Relaxed surfaces of Tm2SiO5 (P21/c)

Miller indices refer to the conventional cell with roughly a = 9.0 Å, b = 6.8 Å, c = 6.6 Å, beta = 106.2°. A slab's termination, or an adsorbate's site, needn't be the most stable one. Unless it was free, the lattice is the bulk crystal's, which may come from another functional.

A (100) slab (20 O, 4 Si and 8 Tm atoms), relaxed in r2SCAN:
32
Lattice="6.6699 0 0 0 6.5998 0 0 0 22.2788" pbc="T T F"
O 5.319 1.586 7.754
O 2.797 2.763 7.825
O 4.686 4.886 7.754
O 0.538 6.062 7.825
Tm 0.767 1.621 8.082
Tm 2.568 4.921 8.082
Si 3.921 1.755 8.477
Si 6.084 5.055 8.477
O 2.9 0.447 8.625
O 0.435 3.747 8.625
O 4.188 2.003 10.123
O 5.816 5.302 10.123
O 0.775 1.579 10.193
O 2.56 4.879 10.193
Tm 2.529 0.487 10.863
Tm 0.806 3.786 10.863
Tm 5.864 0.766 11.416
Tm 4.141 4.066 11.416
O 5.895 2.973 12.086
O 4.11 6.273 12.086
O 2.482 2.55 12.156
O 0.853 5.85 12.156
O 6.235 0.806 13.654
O 3.77 4.106 13.654
Si 2.749 2.797 13.802
Si 0.586 6.097 13.802
Tm 5.903 2.931 14.197
Tm 4.101 6.231 14.197
O 3.872 1.79 14.454
O 1.351 2.966 14.525
O 6.132 5.09 14.454
O 1.984 6.266 14.525

A (100) slab with OH added as an adsorbate (1 H, 21 O, 4 Si and 8 Tm atoms, net moment 1 μB), relaxed in r2SCAN with the first 16 atoms held:
34
Lattice="0 6.5998 0 -6.6699 0 0 0 0 22.2788" pbc="T T F"
O -1.351 1.586 6.504
O -1.984 4.886 6.504
O -3.872 2.763 6.575
O -6.132 6.062 6.575
Tm -5.903 1.621 6.832
Tm -4.101 4.921 6.832
Si -2.749 1.755 7.227
Si -0.586 5.055 7.227
O -3.77 0.447 7.375
O -6.235 3.747 7.375
O -5.895 1.579 8.943
O -2.482 2.003 8.873
O -4.11 4.879 8.943
O -0.853 5.302 8.873
Tm -4.141 0.487 9.613
Tm -5.864 3.786 9.613
Tm -2.494 4.099 10.134
Tm -0.818 0.806 10.187
O -5.765 5.956 10.833
O -2.548 6.25 10.844
O -4.229 2.567 10.915
O -0.78 2.989 10.86
O -0.413 0.833 12.42
O -2.99 4.084 12.393
Si -6.036 6.141 12.477
Si -3.969 2.717 12.559
Tm -0.784 2.948 13.031
O -0.46 5.057 12.981
Tm -2.521 6.198 13.007
O -2.799 1.754 13.159
O -4.659 6.277 13.237
O -5.309 2.9 13.376
O -2.426 4.332 14.51
H -3.304 4.009 14.777

A (100) slab with OH added as an adsorbate (1 H, 21 O, 4 Si and 8 Tm atoms, net moment 1 μB), relaxed in r2SCAN with the first 16 atoms held:
34
Lattice="0 6.5998 0 -6.6699 0 0 0 0 22.2788" pbc="T T F"
O -1.351 1.586 6.504
O -1.984 4.886 6.504
O -3.872 2.763 6.575
O -6.132 6.062 6.575
Tm -5.903 1.621 6.832
Tm -4.101 4.921 6.832
Si -2.749 1.755 7.227
Si -0.586 5.055 7.227
O -3.77 0.447 7.375
O -6.235 3.747 7.375
O -5.895 1.579 8.943
O -2.482 2.003 8.873
O -4.11 4.879 8.943
O -0.853 5.302 8.873
Tm -4.141 0.487 9.613
Tm -5.864 3.786 9.613
Tm -0.84 0.809 10.158
Tm -2.527 4.079 10.19
O -5.733 6.014 10.842
O -4.238 2.552 10.906
O -0.786 2.945 10.853
O -2.562 6.273 10.862
O -2.953 4.083 12.397
O -0.444 0.797 12.492
Si -6.007 6.186 12.46
Si -3.966 2.772 12.556
O -0.448 4.983 12.702
Tm -0.83 2.893 13.026
Tm -2.575 6.166 13.018
O -2.843 1.74 13.172
O -5.351 2.912 13.317
O -4.709 6.219 13.341
O -1.399 4.776 14.619
H -0.616 5.066 15.108

A (100) slab with OH added as an adsorbate (1 H, 21 O, 4 Si and 8 Tm atoms, net moment 1 μB), relaxed in r2SCAN with the first 16 atoms held:
34
Lattice="0 6.5998 0 -6.6699 0 0 0 0 22.2788" pbc="T T F"
O -1.351 1.586 6.504
O -1.984 4.886 6.504
O -3.872 2.763 6.575
O -6.132 6.062 6.575
Tm -5.903 1.621 6.832
Tm -4.101 4.921 6.832
Si -2.749 1.755 7.227
Si -0.586 5.055 7.227
O -3.77 0.447 7.375
O -6.235 3.747 7.375
O -5.895 1.579 8.943
O -2.482 2.003 8.873
O -4.11 4.879 8.943
O -0.853 5.302 8.873
Tm -4.141 0.487 9.613
Tm -5.864 3.786 9.613
Tm -0.803 0.761 10.176
Tm -2.527 4.088 10.237
O -4.168 2.61 10.646
O -0.75 2.959 10.846
O -5.782 5.884 10.901
O -2.562 6.311 10.92
O -0.405 0.808 12.417
O -2.738 4.066 12.416
Si -6.012 6.133 12.544
Tm -0.598 2.932 12.96
Tm -2.486 6.266 13.07
O -5.114 2.902 13.212
O -0.394 5.089 13.235
O -4.61 6.325 13.261
Si -3.571 3.156 13.521
O -2.535 1.898 13.71
O -3.377 4.188 14.842
H -4.194 4.645 15.066

A (100) slab with OH added as an adsorbate (1 H, 21 O, 4 Si and 8 Tm atoms, net moment 1 μB), relaxed in r2SCAN with the first 16 atoms held:
34
Lattice="0 6.5998 0 -6.6699 0 0 0 0 22.2788" pbc="T T F"
O -1.351 1.586 6.504
O -1.984 4.886 6.504
O -3.872 2.763 6.575
O -6.132 6.062 6.575
Tm -5.903 1.621 6.832
Tm -4.101 4.921 6.832
Si -2.749 1.755 7.227
Si -0.586 5.055 7.227
O -3.77 0.447 7.375
O -6.235 3.747 7.375
O -5.895 1.579 8.943
O -2.482 2.003 8.873
O -4.11 4.879 8.943
O -0.853 5.302 8.873
Tm -4.141 0.487 9.613
Tm -5.864 3.786 9.613
Tm -2.539 4.03 10.131
Tm -0.803 0.753 10.158
O -0.776 2.937 10.817
O -2.56 6.278 10.826
O -5.803 5.867 10.908
O -4.224 2.632 10.97
O -2.802 4.101 12.306
O -0.457 0.761 12.428
Si -6.082 6.074 12.55
Si -3.896 2.878 12.683
Tm -0.904 2.902 12.914
Tm -2.529 6.203 12.931
O -2.808 1.739 13.146
O -5.447 2.702 13.167
O -0.497 5.032 13.207
O -4.681 6.137 13.303
H -4.504 4.504 14.288
O -4.04 3.65 14.41

A (100) slab (20 O, 4 Si and 8 Tm atoms), relaxed in HSE06+D4 with the first 16 atoms held:
32
Lattice="0 6.5998 0 -6.6699 0 0 0 0 22.2788" pbc="T T F"
O -1.351 1.586 6.504
O -1.984 4.886 6.504
O -3.872 2.763 6.575
O -6.132 6.062 6.575
Tm -5.903 1.621 6.832
Tm -4.101 4.921 6.832
Si -2.749 1.755 7.227
Si -0.586 5.055 7.227
O -3.77 0.447 7.375
O -6.235 3.747 7.375
O -5.895 1.579 8.943
O -2.482 2.003 8.873
O -4.11 4.879 8.943
O -0.853 5.302 8.873
Tm -4.141 0.487 9.613
Tm -5.864 3.786 9.613
Tm -0.808 0.768 10.15
Tm -2.527 4.068 10.15
O -0.778 2.973 10.818
O -2.557 6.273 10.818
O -4.184 2.557 10.887
O -5.821 5.857 10.887
O -0.437 0.808 12.381
O -2.898 4.108 12.381
Si -3.917 2.802 12.528
Si -6.088 6.102 12.528
Tm -0.76 2.933 12.922
Tm -2.575 6.233 12.922
O -2.795 1.793 13.177
O -5.315 2.97 13.247
O -0.54 5.093 13.177
O -4.69 6.269 13.247

A (100) slab with OH added as an adsorbate (1 H, 21 O, 4 Si and 8 Tm atoms, net moment 1 μB), relaxed in HSE06+D4 with the first 16 atoms held:
34
Lattice="0 6.5998 0 -6.6699 0 0 0 0 22.2788" pbc="T T F"
O -1.351 1.586 6.504
O -1.984 4.886 6.504
O -3.872 2.763 6.575
O -6.132 6.062 6.575
Tm -5.903 1.621 6.832
Tm -4.101 4.921 6.832
Si -2.749 1.755 7.227
Si -0.586 5.055 7.227
O -3.77 0.447 7.375
O -6.235 3.747 7.375
O -5.895 1.579 8.943
O -2.482 2.003 8.873
O -4.11 4.879 8.943
O -0.853 5.302 8.873
Tm -4.141 0.487 9.613
Tm -5.864 3.786 9.613
Tm -0.84 0.813 10.14
Tm -2.525 4.082 10.172
O -0.789 2.947 10.833
O -5.737 6.024 10.826
O -2.558 6.276 10.843
O -4.235 2.564 10.889
O -2.953 4.091 12.376
Si -6.012 6.194 12.438
O -0.449 0.8 12.471
Si -3.963 2.782 12.532
O -0.451 4.991 12.688
Tm -0.822 2.895 12.991
Tm -2.585 6.177 12.985
O -2.842 1.75 13.144
O -5.348 2.918 13.288
O -4.713 6.233 13.313
O -1.366 4.809 14.575
H -0.575 5.105 15.039
